Relaxed surfaces of WCoSi (Pnma)

Miller indices refer to the conventional cell with roughly a = 5.8 Å, b = 3.7 Å, c = 6.8 Å. A slab's termination, or an adsorbate's site, needn't be the most stable one. Unless it was free, the lattice is the bulk crystal's, which may come from another functional.

A (210) slab (16 Co, 16 Si and 16 W atoms), relaxed in r2SCAN:
48
Lattice="6.8758 0 0 0 9.3567 0 0 0 23.0833" pbc="T T F"
Si 2.549 2.368 7.267
Si 0.888 7.047 7.267
W 1.245 4.568 7.879
W 2.193 9.246 7.879
Co 0.413 1.787 8.035
Co 3.024 6.466 8.035
Co 3.827 4.059 8.2
Co 6.488 8.737 8.2
Si 5.968 3.516 8.51
Si 4.346 8.195 8.51
W 4.566 1.377 8.604
W 5.747 6.055 8.605
Si 0.794 0.375 9.81
Si 2.644 5.053 9.81
W 2.272 2.481 9.887
W 1.167 7.159 9.887
Co 0.419 4.519 10.283
Co 3.019 9.198 10.283
Co 6.443 2.101 10.485
Co 3.87 6.779 10.485
W 4.684 4.02 10.785
W 5.63 8.698 10.786
Si 4.3 1.525 11.103
Si 6.014 6.203 11.103
Si 0.862 3.154 11.98
Si 2.576 7.832 11.98
W 1.246 0.659 12.298
W 2.192 5.337 12.298
Co 3.005 2.577 12.598
Co 0.432 7.256 12.598
Co 3.857 0.159 12.8
Co 6.457 4.838 12.8
W 5.709 2.197 13.196
W 4.604 6.876 13.196
Si 4.232 4.303 13.273
Si 6.082 8.982 13.273
W 1.129 3.302 14.479
W 2.31 7.98 14.479
Si 2.53 1.162 14.573
Si 0.907 5.84 14.573
Co 0.388 0.62 14.883
Co 3.049 5.298 14.883
Co 3.851 2.891 15.048
Co 6.463 7.57 15.049
W 4.682 0.111 15.204
W 5.631 4.789 15.205
Si 5.988 2.31 15.816
Si 4.326 6.988 15.817

A (210) slab with H2O added as an adsorbate (16 Co, 2 H, 1 O, 16 Si and 16 W atoms, net moment 0.1 μB), relaxed in r2SCAN with the first 24 atoms held:
51
Lattice="6.8758 0 0 0 9.3567 0 0 0 23.0833" pbc="T T F"
Si 2.549 2.368 6.017
Si 0.888 7.047 6.017
W 1.245 4.568 6.629
W 2.193 9.246 6.629
Co 0.413 1.787 6.785
Co 3.024 6.466 6.785
Co 3.827 4.059 6.95
Co 6.488 8.737 6.95
Si 5.968 3.516 7.26
Si 4.346 8.195 7.26
W 4.566 1.377 7.354
W 5.747 6.055 7.355
Si 0.794 0.375 8.56
W 2.272 2.481 8.637
Si 2.644 5.053 8.56
W 1.167 7.159 8.637
Co 0.419 4.519 9.033
Co 3.019 9.198 9.033
Co 6.443 2.101 9.235
Co 3.87 6.779 9.235
W 4.684 4.02 9.535
W 5.63 8.698 9.536
Si 4.3 1.525 9.853
Si 6.014 6.203 9.853
Si 0.856 3.151 10.732
Si 2.58 7.837 10.728
W 1.239 0.657 11.047
W 2.191 5.345 11.054
Co 3.009 2.585 11.335
Co 0.424 7.269 11.347
Co 6.461 4.835 11.548
Co 3.862 0.161 11.566
W 5.698 2.182 11.943
W 4.605 6.881 11.945
Si 4.239 4.31 12.014
Si 6.068 8.996 12.035
W 1.183 3.322 13.222
W 2.269 7.978 13.213
Si 2.554 1.163 13.284
Si 0.887 5.85 13.325
Co 0.393 0.613 13.647
Co 3.028 5.284 13.626
Co 3.854 2.924 13.772
Co 6.444 7.593 13.795
W 5.61 4.823 13.962
W 4.686 0.134 14.076
Si 6.028 2.362 14.528
Si 4.304 6.977 14.54
H 3.064 0.012 16.236
O 3.913 0.473 16.181
H 3.715 1.419 16.256

A (210) slab with NH3 added as an adsorbate (16 Co, 3 H, 1 N, 16 Si and 16 W atoms, net moment 0.3 μB), relaxed in r2SCAN with the first 24 atoms held:
52
Lattice="6.8758 0 0 0 9.3567 0 0 0 23.0833" pbc="T T F"
Si 2.549 2.368 6.017
Si 0.888 7.047 6.017
W 1.245 4.568 6.629
W 2.193 9.246 6.629
Co 0.413 1.787 6.785
Co 3.024 6.466 6.785
Co 3.827 4.059 6.95
Co 6.488 8.737 6.95
Si 5.968 3.516 7.26
Si 4.346 8.195 7.26
W 4.566 1.377 7.354
W 5.747 6.055 7.355
Si 0.794 0.375 8.56
W 2.272 2.481 8.637
Si 2.644 5.053 8.56
W 1.167 7.159 8.637
Co 0.419 4.519 9.033
Co 3.019 9.198 9.033
Co 6.443 2.101 9.235
Co 3.87 6.779 9.235
W 4.684 4.02 9.535
W 5.63 8.698 9.536
Si 4.3 1.525 9.853
Si 6.014 6.203 9.853
Si 0.856 3.15 10.73
Si 2.58 7.838 10.727
W 1.238 0.657 11.051
W 2.19 5.345 11.053
Co 3.009 2.582 11.336
Co 0.424 7.27 11.347
Co 6.459 4.833 11.547
Co 3.856 0.166 11.568
W 5.696 2.178 11.937
W 4.606 6.885 11.949
Si 4.238 4.311 12.011
Si 6.065 8.995 12.039
W 1.191 3.323 13.216
W 2.275 7.972 13.213
Si 2.553 1.159 13.3
Si 0.886 5.849 13.322
Co 0.39 0.608 13.65
Co 3.027 5.288 13.621
Co 3.853 2.927 13.766
Co 6.449 7.592 13.806
W 5.612 4.818 13.962
W 4.677 0.114 14.088
Si 6.033 2.361 14.516
Si 4.312 6.965 14.547
N 3.95 0.466 16.211
H 3.782 1.453 16.376
H 3.08 9.322 16.359
H 4.629 0.137 16.889
